Relaxed surfaces of In2TeSe (R3m)

Miller indices refer to the conventional cell with roughly a = 4.2 Å, c = 26.7 Å. A slab's termination, or an adsorbate's site, needn't be the most stable one. Unless it was free, the lattice is the bulk crystal's, which may come from another functional.

A (0001) slab (4 In, 2 Se and 2 Te atoms), relaxed in r2SCAN with the first 4 atoms held:
8
Lattice="4.1989 0 0 -2.0995 3.6364 0 0 0 28.6814" pbc="T T F"
In 2.099 1.212 11.144
Te 0 0 12.584
Se 0 2.424 16.098
In 0 0 17.276
Se 0 0 7.177
In 2.099 1.212 8.349
In 0 0 20.071
Te 0 2.424 21.515

A (11-20) slab (14 In, 7 Se and 7 Te atoms), relaxed in r2SCAN:
28
Lattice="7.2727 0 0 2.4242 8.9276 0 0 0 26.9367" pbc="T T F"
Te 2.533 4.055 6.721
Se 4.83 7.54 7.398
In 7.609 2.719 7.513
In 2.736 8.851 7.825
In 3.564 2.835 9.058
Te 5.991 4.314 9.138
In 3.567 0.028 9.264
Se 8.351 7.669 9.467
In 7.197 2.904 11.337
Te 2.394 4.276 11.261
In 7.189 0.093 11.448
Se 4.765 7.875 11.432
In 3.55 0.149 13.468
In 3.569 2.934 13.468
Te 6.02 4.359 13.468
Se 8.376 7.827 13.468
In 7.189 0.093 15.489
Se 4.765 7.875 15.505
In 7.197 2.904 15.6
Te 2.394 4.276 15.676
Se 8.351 7.669 17.47
In 3.567 0.028 17.672
Te 5.991 4.314 17.799
In 3.564 2.835 17.878
In 2.736 8.851 19.112
In 7.609 2.719 19.424
Se 4.83 7.54 19.539
Te 2.533 4.055 20.215

A (01-18) slab (12 In, 6 Se and 6 Te atoms), relaxed in r2SCAN with the first 10 atoms held:
24
Lattice="4.1989 0 0 0 13.1808 0 0 0 28.5352" pbc="T T F"
Te 0 12.489 11.513
In 0 9.73 12.096
Se 0 3.471 12.456
In 2.099 5.161 12.502
Te 2.099 9.813 13.976
In 2.099 7.055 14.559
Se 2.099 0.796 14.919
In 0 2.486 14.965
Te 0 7.138 16.439
In 0 4.379 17.022
In 0 12.895 6.731
Se 0 8.583 7.572
Te 2.099 1.504 7.897
In 2.099 10.206 8.011
In 2.099 12.538 9.656
Se 2.099 6.064 9.977
In 0 7.708 10.136
In 2.099 13.005 17.406
Se 0 11.384 17.462
Te 2.099 4.38 18.939
In 2.099 1.589 19.52
In 0 11.353 20.206
Se 2.099 10.091 20.915
Te 0 0.894 21.259

A (01-15) slab (10 In, 5 Se and 5 Te atoms), relaxed in r2SCAN with the first 8 atoms held:
20
Lattice="4.1989 0 0 2.0995 10.7904 0 0 0 28.186" pbc="T T F"
In 2.099 6.713 11.617
Te 4.199 0.788 11.99
Se 4.199 5.057 11.958
In 2.099 9.026 13.187
In 4.199 4.671 14.626
Se 2.099 3.015 14.967
Te 4.199 9.536 14.999
In 4.199 6.984 16.196
In 4.199 0.125 7.244
Te 2.099 2.127 7.99
Se 2.099 6.905 8.942
In 4.199 8.598 8.972
In 2.099 0.398 10.174
In 2.099 2.676 17.616
Se 4.199 1.119 18.07
Te 2.099 7.465 18.051
In 2.099 4.886 19.269
In 4.199 1.734 20.737
Te 4.199 4.626 21.119
Se 2.099 0.688 21.739
